Relaxed structures from a DFT study of MeSH adsorbed on bare Ir(111)

They can include metastable forms and reference structures, such as a clean host or a free molecule. Learned potentials proposed many of the starting structures, and made any amorphous part.

A slab (CH4Ir64S), relaxed in r2SCAN+rVV10 with the first 32 atoms held:
70
Lattice="10.8437 0 0 -5.4218 9.3909 0 0 0 28" pbc="T T F"
Ir 0 1.565 5
Ir 2.711 1.565 5
Ir 5.422 1.565 5
Ir 8.133 1.565 5
Ir -1.355 3.913 5
Ir 1.355 3.913 5
Ir 4.066 3.913 5
Ir 6.777 3.913 5
Ir -2.711 6.261 5
Ir 0 6.261 5
Ir 2.711 6.261 5
Ir 5.422 6.261 5
Ir -4.066 8.608 5
Ir -1.355 8.608 5
Ir 1.355 8.608 5
Ir 4.066 8.608 5
Ir 1.355 0.783 7.213
Ir 4.066 0.783 7.213
Ir 6.777 0.783 7.213
Ir 9.488 0.783 7.213
Ir 0 3.13 7.213
Ir 2.711 3.13 7.213
Ir 5.422 3.13 7.213
Ir 8.133 3.13 7.213
Ir -1.355 5.478 7.213
Ir 1.355 5.478 7.213
Ir 4.066 5.478 7.213
Ir 6.777 5.478 7.213
Ir -2.711 7.826 7.213
Ir 0 7.826 7.213
Ir 2.711 7.826 7.213
Ir 5.422 7.826 7.213
Ir -1.348 2.348 9.389
Ir 1.36 2.349 9.392
Ir 4.072 2.345 9.391
Ir 6.782 2.345 9.391
Ir -2.699 4.695 9.391
Ir 0.006 4.704 9.414
Ir 2.711 4.695 9.391
Ir 5.427 4.691 9.39
Ir -4.058 7.039 9.39
Ir -1.343 7.036 9.412
Ir 1.349 7.033 9.413
Ir 4.067 7.039 9.391
Ir -5.415 9.387 9.388
Ir -2.703 9.385 9.391
Ir 0.006 9.382 9.391
Ir 2.715 9.384 9.388
Ir 0.003 1.561 11.563
Ir 2.714 1.562 11.563
Ir 5.427 1.565 11.564
Ir 8.139 1.562 11.564
Ir -1.366 3.893 11.558
Ir 1.377 3.889 11.562
Ir 4.073 3.909 11.566
Ir 6.78 3.908 11.564
Ir -2.733 6.254 11.56
Ir 2.741 6.255 11.561
Ir 5.426 6.258 11.562
Ir -4.065 8.608 11.564
Ir -1.359 8.631 11.562
Ir 1.366 8.626 11.556
Ir 4.072 8.607 11.563
Ir 0.009 6.26 11.687
S -0.096 6.136 13.992
H -1.179 6.891 14.29
H 1.052 8.239 14.336
H 2.099 6.816 14.562
C 1.117 7.24 14.769
H 0.923 7.252 15.842

A slab (CH4Ir64S), relaxed in r2SCAN+rVV10 with the first 32 atoms held:
70
Lattice="10.8437 0 0 -5.4218 9.3909 0 0 0 28" pbc="T T F"
Ir 0 1.565 5
Ir 2.711 1.565 5
Ir 5.422 1.565 5
Ir 8.133 1.565 5
Ir -1.355 3.913 5
Ir 1.355 3.913 5
Ir 4.066 3.913 5
Ir 6.777 3.913 5
Ir -2.711 6.261 5
Ir 0 6.261 5
Ir 2.711 6.261 5
Ir 5.422 6.261 5
Ir -4.066 8.608 5
Ir -1.355 8.608 5
Ir 1.355 8.608 5
Ir 4.066 8.608 5
Ir 1.355 0.783 7.213
Ir 4.066 0.783 7.213
Ir 6.777 0.783 7.213
Ir 9.488 0.783 7.213
Ir 0 3.13 7.213
Ir 2.711 3.13 7.213
Ir 5.422 3.13 7.213
Ir 8.133 3.13 7.213
Ir -1.355 5.478 7.213
Ir 1.355 5.478 7.213
Ir 4.066 5.478 7.213
Ir 6.777 5.478 7.213
Ir -2.711 7.826 7.213
Ir 0 7.826 7.213
Ir 2.711 7.826 7.213
Ir 5.422 7.826 7.213
Ir 0.005 0.001 9.392
Ir 8.14 0 9.389
Ir 1.356 2.347 9.391
Ir 4.071 2.344 9.39
Ir 6.789 2.347 9.391
Ir -1.35 2.356 9.415
Ir -2.698 4.688 9.411
Ir -0.007 4.686 9.413
Ir 2.712 4.691 9.391
Ir 5.43 4.692 9.39
Ir -4.059 7.037 9.391
Ir -1.349 7.034 9.391
Ir 1.36 7.037 9.388
Ir 4.073 7.04 9.388
Ir -2.705 9.388 9.391
Ir 0.005 9.388 9.39
Ir 0.021 1.541 11.562
Ir 8.122 1.545 11.558
Ir 2.718 1.562 11.566
Ir 5.425 1.56 11.564
Ir 1.386 3.907 11.56
Ir 4.071 3.911 11.562
Ir 6.755 3.906 11.56
Ir -2.714 6.283 11.562
Ir 0.01 6.278 11.556
Ir 2.717 6.259 11.563
Ir 5.423 6.26 11.564
Ir -4.063 8.605 11.563
Ir -1.35 8.608 11.564
Ir 1.362 8.605 11.563
Ir 4.07 8.604 11.563
Ir -1.346 3.912 11.687
S -1.456 3.791 13.992
H -2.484 4.617 14.294
H -0.176 5.815 14.339
H 0.781 4.328 14.55
C -0.171 4.812 14.767
H -0.357 4.83 15.84

A slab (CH4Ir64S), relaxed in r2SCAN+rVV10 with the first 32 atoms held:
70
Lattice="10.8437 0 0 -5.4218 9.3909 0 0 0 28" pbc="T T F"
Ir 0 1.565 5
Ir 2.711 1.565 5
Ir 5.422 1.565 5
Ir 8.133 1.565 5
Ir -1.355 3.913 5
Ir 1.355 3.913 5
Ir 4.066 3.913 5
Ir 6.777 3.913 5
Ir -2.711 6.261 5
Ir 0 6.261 5
Ir 2.711 6.261 5
Ir 5.422 6.261 5
Ir -4.066 8.608 5
Ir -1.355 8.608 5
Ir 1.355 8.608 5
Ir 4.066 8.608 5
Ir 1.355 0.783 7.213
Ir 4.066 0.783 7.213
Ir 6.777 0.783 7.213
Ir 9.488 0.783 7.213
Ir 0 3.13 7.213
Ir 2.711 3.13 7.213
Ir 5.422 3.13 7.213
Ir 8.133 3.13 7.213
Ir -1.355 5.478 7.213
Ir 1.355 5.478 7.213
Ir 4.066 5.478 7.213
Ir 6.777 5.478 7.213
Ir -2.711 7.826 7.213
Ir 0 7.826 7.213
Ir 2.711 7.826 7.213
Ir 5.422 7.826 7.213
Ir -1.349 2.348 9.377
Ir 1.36 2.349 9.391
Ir 4.073 2.347 9.386
Ir 6.784 2.348 9.388
Ir -2.702 4.7 9.4
Ir 0.003 4.699 9.397
Ir 2.714 4.692 9.391
Ir 5.429 4.691 9.39
Ir -4.039 7.027 9.425
Ir -1.35 7.043 9.396
Ir 1.339 7.025 9.424
Ir 4.071 7.035 9.398
Ir -5.414 9.38 9.387
Ir -2.706 9.387 9.383
Ir 0.008 9.384 9.385
Ir 2.716 9.38 9.385
Ir -1.349 3.848 11.544
Ir -1.355 8.677 11.55
Ir 0.001 1.559 11.559
Ir 2.712 1.569 11.559
Ir 5.433 1.567 11.561
Ir 8.136 1.559 11.561
Ir 1.378 3.893 11.567
Ir 4.071 3.908 11.566
Ir 6.764 3.894 11.563
Ir 2.727 6.256 11.568
Ir 5.411 6.254 11.566
Ir -4.077 8.626 11.562
Ir 1.372 8.621 11.559
Ir 4.066 8.613 11.563
Ir -2.75 6.266 11.676
Ir 0.045 6.266 11.675
S -1.354 6.247 13.455
H -1.355 7.351 14.248
H -1.322 4.029 14.284
C -1.357 5.003 14.773
H -2.278 5.116 15.342
H -0.472 5.161 15.388

A slab (CH4Ir64S), relaxed in rev-vdW-DF2 with the first 32 atoms held:
70
Lattice="10.9141 0 0 -5.4571 9.4519 0 0 0 28.182" pbc="T T F"
Ir 0 1.575 5.033
Ir 2.729 1.575 5.033
Ir 5.457 1.575 5.033
Ir 8.186 1.575 5.033
Ir -1.364 3.938 5.033
Ir 1.364 3.938 5.033
Ir 4.092 3.938 5.033
Ir 6.821 3.938 5.033
Ir -2.729 6.302 5.033
Ir 0 6.302 5.033
Ir 2.729 6.302 5.033
Ir 5.457 6.302 5.033
Ir -4.092 8.664 5.033
Ir -1.364 8.664 5.033
Ir 1.364 8.664 5.033
Ir 4.092 8.664 5.033
Ir 1.364 0.788 7.26
Ir 4.092 0.788 7.26
Ir 6.821 0.788 7.26
Ir 9.55 0.788 7.26
Ir 0 3.15 7.26
Ir 2.729 3.15 7.26
Ir 5.457 3.15 7.26
Ir 8.186 3.15 7.26
Ir -1.364 5.514 7.26
Ir 1.364 5.514 7.26
Ir 4.092 5.514 7.26
Ir 6.821 5.514 7.26
Ir -2.729 7.877 7.26
Ir 0 7.877 7.26
Ir 2.729 7.877 7.26
Ir 5.457 7.877 7.26
Ir 8.192 0 9.45
Ir 1.368 7.083 9.449
Ir 4.098 7.086 9.449
Ir 0.004 0.001 9.452
Ir -1.36 2.372 9.476
Ir 1.364 2.362 9.452
Ir 4.097 2.359 9.451
Ir 6.831 2.362 9.452
Ir -2.717 4.719 9.472
Ir -0.008 4.716 9.474
Ir 2.729 4.722 9.451
Ir 5.464 4.723 9.451
Ir -4.086 7.084 9.452
Ir -1.359 7.081 9.452
Ir 0.004 9.449 9.451
Ir -2.724 9.45 9.452
Ir 0.02 1.552 11.639
Ir 2.734 1.572 11.642
Ir 5.458 1.571 11.639
Ir 8.173 1.555 11.634
Ir 1.393 3.933 11.636
Ir 4.097 3.937 11.638
Ir 6.798 3.932 11.636
Ir -2.733 6.324 11.638
Ir 0.009 6.32 11.632
Ir 2.733 6.301 11.638
Ir 5.457 6.301 11.64
Ir -4.091 8.662 11.639
Ir -1.36 8.665 11.639
Ir 1.369 8.661 11.639
Ir 4.095 8.661 11.639
Ir -1.355 3.938 11.753
S -1.483 3.81 14.081
H -2.502 4.673 14.369
H -0.147 5.818 14.444
H 0.775 4.296 14.673
C -0.173 4.809 14.877
H -0.378 4.833 15.956

A slab (CH4Ir64S), relaxed in vdW-DF2 with the first 32 atoms held:
70
Lattice="11.2731 0 0 -5.6365 9.7628 0 0 0 29.1088" pbc="T T F"
Ir 0 1.627 5.198
Ir 2.818 1.627 5.198
Ir 5.637 1.627 5.198
Ir 8.455 1.627 5.198
Ir -1.409 4.068 5.198
Ir 1.409 4.068 5.198
Ir 4.227 4.068 5.198
Ir 7.045 4.068 5.198
Ir -2.818 6.509 5.198
Ir 0 6.509 5.198
Ir 2.818 6.509 5.198
Ir 5.637 6.509 5.198
Ir -4.227 8.949 5.198
Ir -1.409 8.949 5.198
Ir 1.409 8.949 5.198
Ir 4.227 8.949 5.198
Ir 1.409 0.814 7.499
Ir 4.227 0.814 7.499
Ir 7.045 0.814 7.499
Ir 9.864 0.814 7.499
Ir 0 3.254 7.499
Ir 2.818 3.254 7.499
Ir 5.637 3.254 7.499
Ir 8.455 3.254 7.499
Ir -1.409 5.695 7.499
Ir 1.409 5.695 7.499
Ir 4.227 5.695 7.499
Ir 7.045 5.695 7.499
Ir -2.818 8.136 7.499
Ir 0 8.136 7.499
Ir 2.818 8.136 7.499
Ir 5.637 8.136 7.499
Ir 0 0.004 9.757
Ir 2.821 0 9.757
Ir 8.459 0.003 9.754
Ir 1.404 2.443 9.757
Ir 4.228 2.438 9.756
Ir 7.055 2.443 9.757
Ir -1.407 2.457 9.791
Ir -2.807 4.875 9.785
Ir -0.015 4.87 9.789
Ir 2.815 4.879 9.756
Ir 5.642 4.88 9.756
Ir -4.223 7.318 9.757
Ir -1.407 7.314 9.756
Ir 1.409 7.317 9.753
Ir 4.23 7.321 9.754
Ir 0.001 9.762 9.756
Ir 0.022 1.599 12.018
Ir 2.823 1.625 12.023
Ir 5.636 1.623 12.02
Ir 8.436 1.603 12.012
Ir 1.444 4.063 12.015
Ir 4.23 4.067 12.019
Ir 7.015 4.062 12.015
Ir -2.827 6.539 12.017
Ir 0.009 6.534 12.01
Ir 2.821 6.509 12.019
Ir 5.634 6.51 12.02
Ir -4.227 8.948 12.02
Ir 1.413 8.947 12.021
Ir 4.227 8.947 12.019
Ir -1.406 8.951 12.02
Ir -1.399 4.069 12.175
S -1.525 3.931 14.587
H -2.519 4.808 14.882
H -0.135 5.919 14.988
H 0.755 4.388 15.199
C -0.174 4.915 15.405
H -0.38 4.931 16.474

A slab (CH4Ir64S), relaxed in RPBE with the first 32 atoms held:
70
Lattice="10.9911 0 0 -5.4956 9.5186 0 0 0 28.3808" pbc="T T F"
Ir 0 1.586 5.068
Ir 2.748 1.586 5.068
Ir 5.496 1.586 5.068
Ir 8.244 1.586 5.068
Ir -1.373 3.966 5.068
Ir 1.373 3.966 5.068
Ir 4.121 3.966 5.068
Ir 6.869 3.966 5.068
Ir -2.748 6.346 5.068
Ir 0 6.346 5.068
Ir 2.748 6.346 5.068
Ir 5.496 6.346 5.068
Ir -4.121 8.725 5.068
Ir -1.373 8.725 5.068
Ir 1.373 8.725 5.068
Ir 4.121 8.725 5.068
Ir 1.373 0.794 7.311
Ir 4.121 0.794 7.311
Ir 6.869 0.794 7.311
Ir 9.617 0.794 7.311
Ir 0 3.173 7.311
Ir 2.748 3.173 7.311
Ir 5.496 3.173 7.311
Ir 8.244 3.173 7.311
Ir -1.373 5.553 7.311
Ir 1.373 5.553 7.311
Ir 4.121 5.553 7.311
Ir 6.869 5.553 7.311
Ir -2.748 7.932 7.311
Ir 0 7.932 7.311
Ir 2.748 7.932 7.311
Ir 5.496 7.932 7.311
Ir 0.004 0.002 9.515
Ir 8.25 0.001 9.513
Ir -1.37 2.392 9.541
Ir 1.374 2.379 9.514
Ir 4.126 2.376 9.514
Ir 6.88 2.379 9.516
Ir -0.01 4.748 9.543
Ir -2.734 4.751 9.537
Ir 2.748 4.755 9.514
Ir 5.504 4.756 9.514
Ir -4.115 7.134 9.514
Ir -1.368 7.131 9.515
Ir 1.377 7.132 9.512
Ir 4.126 7.136 9.512
Ir -2.742 9.516 9.514
Ir 0.005 9.516 9.514
Ir 0.018 1.563 11.714
Ir 2.754 1.583 11.717
Ir 5.496 1.582 11.716
Ir 8.232 1.567 11.711
Ir 1.403 3.963 11.711
Ir 4.126 3.965 11.714
Ir 6.846 3.959 11.714
Ir 2.753 6.346 11.716
Ir 5.495 6.346 11.716
Ir -2.753 6.371 11.712
Ir 0.01 6.366 11.712
Ir -4.119 8.724 11.714
Ir -1.369 8.727 11.716
Ir 1.379 8.723 11.717
Ir 4.125 8.721 11.716
Ir -1.362 3.965 11.877
S -1.596 3.966 14.217
H -1.546 5.289 14.532
H 0.794 4.095 14.756
H 0.104 2.45 14.957
C -0.061 3.519 15.127
H -0.245 3.712 16.192
